Relaxed surfaces of Sr4BiSbTe (I212121)

Miller indices refer to the conventional cell with roughly a = 10.0 Å, b = 10.0 Å, c = 10.0 Å. A slab's termination, or an adsorbate's site, needn't be the most stable one. Unless it was free, the lattice is the bulk crystal's, which may come from another functional.

A (010) slab (6 Bi, 6 Sb, 24 Sr and 6 Te atoms), relaxed in r2SCAN+rVV10 with the first 19 atoms held:
42
Lattice="10.0001 0 0 0 9.9877 0 0 0 30.4119" pbc="T T F"
Te 5 3.743 11.956
Te 0 6.245 11.956
Sr 1.78 3.167 12.704
Sr 3.22 6.821 12.704
Sb 2.5 0 13.268
Sr 5.721 0.676 13.714
Sr 9.279 9.312 13.714
Bi 8.69 2.497 14.457
Bi 6.31 7.491 14.457
Sr 5.721 4.318 15.201
Sr 9.279 5.67 15.201
Sb 2.5 4.994 15.647
Sr 1.78 1.827 16.211
Sr 3.22 8.16 16.211
Te 5 1.251 16.959
Te 0 8.737 16.959
Sr 8.22 1.827 17.708
Sr 6.78 8.16 17.708
Sb 7.5 4.994 18.272
Sr 6.299 8.151 7.903
Sb 7.399 5.223 8.34
Sr 4.326 4.452 8.836
Sr 0.532 5.546 8.778
Bi 3.299 7.572 9.189
Bi 1.522 2.513 9.335
Sr 0.609 9.421 10.185
Sr 4.116 0.641 10.372
Sb 7.332 9.851 10.587
Sr 8.204 2.99 10.797
Sr 6.861 6.684 11.307
Sr 4.349 4.325 18.673
Sr 0.651 5.669 18.671
Bi 1.468 2.505 19.687
Bi 3.53 7.488 19.686
Sr 4.443 0.794 20.306
Sr 0.554 9.196 20.31
Sb 7.499 0 20.45
Sr 8.413 3.166 21.191
Sr 6.581 6.824 21.195
Sr 2.497 4.991 21.948
Te 5.346 3.735 21.955
Te 9.654 6.254 21.95

A (010) slab (6 Bi, 6 Sb, 24 Sr and 6 Te atoms), relaxed in r2SCAN+rVV10:
42
Lattice="10.0001 0 0 0 9.9877 0 0 0 30.4119" pbc="T T F"
Te 9.674 8.618 7.743
Sr 8.773 1.674 8.472
Sr 6.686 7.791 8.48
Sb 7.44 4.675 9.11
Sr 0.508 5.749 9.319
Sr 4.319 4.364 9.673
Bi 1.525 2.558 10.079
Bi 3.637 7.486 10.066
Sr 0.724 9.287 10.814
Sr 4.216 0.598 11.074
Sb 7.447 9.956 11.299
Sr 8.188 3.1 11.944
Sr 6.809 6.756 12.005
Te 0.007 6.238 12.69
Te 5.001 3.73 12.808
Sr 1.765 3.177 13.435
Sr 3.214 6.826 13.414
Sb 2.501 9.984 14.005
Sr 9.3 9.302 14.438
Sr 5.742 0.674 14.456
Bi 8.712 2.497 15.206
Bi 6.319 7.491 15.206
Sr 5.742 4.32 15.956
Sr 9.3 5.679 15.974
Sb 2.501 4.998 16.407
Sr 1.765 1.817 16.977
Sr 3.214 8.156 16.998
Te 5.001 1.264 17.604
Te 0.007 8.744 17.722
Sr 6.809 8.225 18.407
Sr 8.188 1.893 18.468
Sb 7.447 5.026 19.113
Sr 4.216 4.395 19.338
Sr 0.724 5.695 19.598
Bi 1.525 2.436 20.333
Bi 3.637 7.495 20.346
Sr 4.319 0.63 20.739
Sr 0.508 9.232 21.093
Sb 7.44 0.319 21.302
Sr 8.773 3.32 21.94
Sr 6.686 7.19 21.932
Te 9.674 6.364 22.669

A (010) slab (6 Bi, 6 Sb, 24 Sr and 6 Te atoms), relaxed in r2SCAN+rVV10 with the first 18 atoms held:
42
Lattice="10.0001 0 0 0 9.9877 0 0 0 29.6634" pbc="T T F"
Sr 1.78 1.827 11.956
Sr 3.22 8.16 11.956
Te 5 1.251 12.704
Te 0 8.737 12.704
Sr 8.22 1.827 13.452
Sr 6.78 8.16 13.452
Sb 7.5 4.994 14.017
Sr 4.279 4.318 14.463
Sr 0.721 5.67 14.463
Bi 1.31 2.497 15.206
Bi 3.69 7.491 15.206
Sr 4.279 0.676 15.949
Sr 0.721 9.312 15.949
Sb 7.5 0 16.395
Sr 8.22 3.167 16.959
Sr 6.78 6.821 16.959
Te 5 3.743 17.708
Te 0 6.245 17.708
Te 4.676 3.753 7.876
Te 0.324 6.235 7.876
Sr 1.543 3.188 8.373
Sr 3.457 6.799 8.373
Sb 2.5 0 9.229
Sr 5.58 0.9 9.315
Sr 9.42 9.088 9.315
Bi 8.662 2.329 10.17
Bi 6.338 7.659 10.17
Sr 5.676 4.412 10.843
Sr 9.324 5.576 10.843
Sb 2.5 4.994 11.638
Sr 1.827 3.141 18.414
Sr 3.174 6.847 18.414
Sb 2.5 0 19.431
Sr 5.778 0.616 19.356
Sr 9.222 9.372 19.356
Bi 8.482 2.481 20.451
Bi 6.518 7.507 20.451
Sr 5.609 4.367 20.832
Sr 9.392 5.621 20.832
Sb 2.5 4.994 21.363
Sr 1.429 1.953 22.009
Sr 3.571 8.035 22.009

A (100) slab (6 Bi, 6 Sb, 24 Sr and 6 Te atoms), relaxed in r2SCAN+rVV10 with the first 19 atoms held:
42
Lattice="10.0079 0 0 0 9.9877 0 0 0 30.4002" pbc="T T F"
Te 2.502 1.251 11.979
Te 7.506 3.743 11.979
Sr 5.747 0.676 12.7
Sr 4.261 4.318 12.7
Bi 5.004 7.491 13.289
Sr 8.254 6.821 13.759
Sr 1.754 8.16 13.759
Sb 8.819 0 14.479
Sb 1.189 4.994 14.479
Sr 1.754 1.827 15.199
Sr 8.254 3.167 15.199
Bi 5.004 2.497 15.669
Sr 4.261 5.67 16.258
Sr 5.747 9.312 16.258
Te 7.506 6.245 16.979
Te 2.502 8.737 16.979
Sr 0.743 5.67 17.7
Sr 9.265 9.312 17.7
Bi 0 2.497 18.289
Sr 1.3 5.625 7.897
Bi 0.105 2.674 8.282
Sr 6.951 3.045 8.817
Sr 3.226 1.971 8.89
Sb 4.217 5.066 9.265
Sb 5.972 0.05 9.426
Sr 6.874 6.947 10.152
Sr 3.408 8.151 10.362
Bi 0.168 7.367 10.568
Sr 9.279 0.518 10.873
Sr 0.64 4.185 11.345
Sr 3.178 1.817 18.701
Sr 6.831 3.183 18.701
Sb 6.033 0.028 19.69
Sb 3.977 4.972 19.689
Sr 6.907 6.715 20.306
Sr 3.102 8.271 20.303
Bi 0.001 7.49 20.523
Sr 9.056 0.679 21.221
Sr 0.955 4.315 21.223
Sr 5.004 2.499 21.934
Te 2.158 1.23 21.961
Te 7.85 3.765 21.959

A (112) slab (6 Bi, 6 Sb, 24 Sr and 6 Te atoms), relaxed in r2SCAN+rVV10 with the first 18 atoms held:
42
Lattice="8.659 0 0 0.009 14.1478 0 0 0 27.3072" pbc="T T F"
Sr 0.973 7.05 11.444
Sr 5.313 14.128 11.448
Sr 2.47 2.497 11.794
Sr 6.833 4.571 11.78
Sr 4.113 10.622 12.293
Sr 8.441 10.626 12.286
Bi 6.448 7.996 12.873
Sb 2.121 13.215 12.873
Sr 8.263 1.03 13.817
Bi 5.069 2.605 13.843
Sb 0.742 4.46 13.843
Sr 3.912 6.03 13.842
Te 2.153 8.837 14.38
Te 6.482 12.374 14.376
Sr 8.189 7.053 15.528
Sr 3.857 14.122 15.524
Sr 5.354 9.569 15.874
Sr 1.058 11.643 15.859
Sr 4.181 12.057 7.94
Sr 8.428 9.146 7.976
Sr 5.582 3.418 8.433
Sr 1.232 3.701 8.426
Bi 3.334 1.03 8.516
Sb 7.663 6.043 8.596
Bi 2.347 9.863 9.599
Sb 6.667 11.344 9.644
Sr 5.239 7.977 9.792
Sr 0.909 13.219 9.798
Te 7.87 1.842 10.233
Te 3.531 5.223 10.238
Sr 6.954 3.485 16.722
Sr 2.642 3.605 16.711
Bi 0.538 0.806 16.939
Sb 4.891 6.28 16.913
Sb 3.672 11.419 17.844
Bi 8.005 9.82 17.94
Sr 2.334 8.29 17.96
Sr 6.62 12.927 17.97
Te 4.856 1.608 18.39
Te 0.552 5.458 18.382
Sr 6.765 7.22 19.25
Sr 2.457 13.921 19.256

A (121) slab (6 Bi, 6 Sb, 24 Sr and 6 Te atoms), relaxed in r2SCAN+rVV10 with the first 16 atoms held:
42
Lattice="8.659 0 0 0.0144 14.1335 0 0 0 27.6089" pbc="T T F"
Sr 7.603 2.561 11.741
Sr 3.327 4.531 11.784
Sr 1.642 10.579 12.408
Sr 5.973 10.575 12.415
Bi 3.562 7.918 12.858
Te 7.933 13.259 12.884
Sr 1.884 0.994 13.824
Sr 6.161 6.09 13.79
Bi 5.068 2.704 13.928
Te 0.704 4.43 13.903
Sb 3.635 12.379 14.364
Sb 7.889 8.845 14.465
Sr 6.128 0.044 15.592
Sr 1.798 7.115 15.593
Sr 4.719 9.63 15.825
Sr 0.443 11.601 15.868
Sr 5.944 11.938 8.003
Sr 0.145 3.607 8.495
Bi 6.717 0.902 8.599
Sr 4.489 3.29 8.558
Te 2.424 5.893 8.687
Sr 4.799 7.98 9.724
Bi 7.863 9.978 9.682
Sr 0.613 13.172 9.737
Te 3.536 11.391 9.902
Sb 6.503 5.229 10.313
Sb 2.12 1.819 10.46
Sr 0.384 7.191 11.054
Sr 4.711 0.02 11.388
Sr 3.154 3.634 16.39
Sr 7.321 3.606 16.806
Te 5.181 6.343 16.994
Bi 0.692 0.815 17.117
Sr 3.391 12.929 17.822
Sr 7.84 8.262 17.89
Te 6.416 11.385 17.965
Bi 2.126 9.837 18.115
Sb 0.899 5.336 18.492
Sb 4.918 1.74 18.593
Sr 3.255 7.189 19.37
Sr 7.286 13.983 19.392
Sr 1.995 2.564 19.625
